Relaxed structures: RbK2OCl

In RbK2OCl, every Rb atom was replaced by Na or Cs. Each began in the structure of RbK2OCl, and the atoms and the lattice relaxed within its symmetry.

RbK2OCl (P4/mbm), relaxed in LDA (SIESTA):
{"group": "P4/mbm", "cell": {"a": 6.848, "c": 5.428}, "sites": [["Cl", "2d", 0, 0.5, 0], ["K", "4h", 0.1748, 0.6748, 0.5], ["O", "2b", 0, 0, 0.5], ["Rb", "2a", 0, 0, 0]]}

NaK2OCl (P4/mbm), unstable to distortion according to a learned potential, relaxed in LDA (SIESTA):
{"group": "P4/mbm", "cell": {"a": 7.192, "c": 4.32}, "sites": [["Cl", "2d", 0, 0.5, 0], ["K", "4h", 0.2367, 0.7367, 0.5], ["Na", "2a", 0, 0, 0], ["O", "2b", 0, 0, 0.5]]}

CsK2OCl (P4/mbm), unstable to distortion according to a learned potential, relaxed in r2SCAN (our DFT code):
{"group": "P4/mbm", "cell": {"a": 7.172, "c": 5.798}, "sites": [["Cl", "2d", 0, 0.5, 0], ["Cs", "2a", 0, 0, 0], ["K", "4h", 0.1825, 0.6825, 0.5], ["O", "2b", 0, 0, 0.5]]}

CsK2OCl (P4/mbm), unstable to distortion according to a learned potential, relaxed in LDA (SIESTA):
{"group": "P4/mbm", "cell": {"a": 6.93, "c": 5.641}, "sites": [["Cl", "2d", 0, 0.5, 0], ["Cs", "2a", 0, 0, 0], ["K", "4h", 0.1759, 0.6759, 0.5], ["O", "2b", 0, 0, 0.5]]}

CsK2OCl (P4/mbm), held on the lattice of RbK2OCl, relaxed in PBEsol (our DFT code):
{"group": "P4/mbm", "cell": {"a": 7.053, "c": 5.503}, "sites": [["Cl", "2d", 0, 0.5, 0], ["Cs", "2a", 0, 0, 0], ["K", "4h", 0.181, 0.681, 0.5], ["O", "2b", 0, 0, 0.5]]}

CsK2OCl (P4/mbm), held on the lattice of RbK2OCl, relaxed in r2SCAN (our DFT code):
{"group": "P4/mbm", "cell": {"a": 7.085, "c": 5.547}, "sites": [["Cl", "2d", 0, 0.5, 0], ["Cs", "2a", 0, 0, 0], ["K", "4h", 0.1804, 0.6804, 0.5], ["O", "2b", 0, 0, 0.5]]}

CsK2OCl (P4/mbm), held on the lattice of RbK2OCl, relaxed in LDA (SIESTA):
{"group": "P4/mbm", "cell": {"a": 6.848, "c": 5.428}, "sites": [["Cl", "2d", 0, 0.5, 0], ["Cs", "2a", 0, 0, 0], ["K", "4h", 0.1743, 0.6743, 0.5], ["O", "2b", 0, 0, 0.5]]}
